Relaxed crystal structures

Cu4TiS4 (P-43m), relaxed in r2SCAN:
{"group": "P-43m", "cell": {"a": 5.368}, "sites": [["Ti", "1a", 0, 0, 0], ["Cu", "3d", 0.5, 0, 0], ["Cu", "1b", 0.5, 0.5, 0.5], ["S", "4e", 0.2478, 0.2478, 0.2478]]}

TiTaCu3As4 (P-43m), relaxed in r2SCAN:
{"group": "P-43m", "cell": {"a": 5.658}, "sites": [["Ti", "1a", 0, 0, 0], ["Cu", "3d", 0.5, 0, 0], ["Ta", "1b", 0.5, 0.5, 0.5], ["As", "4e", 0.2489, 0.2489, 0.2489]]}
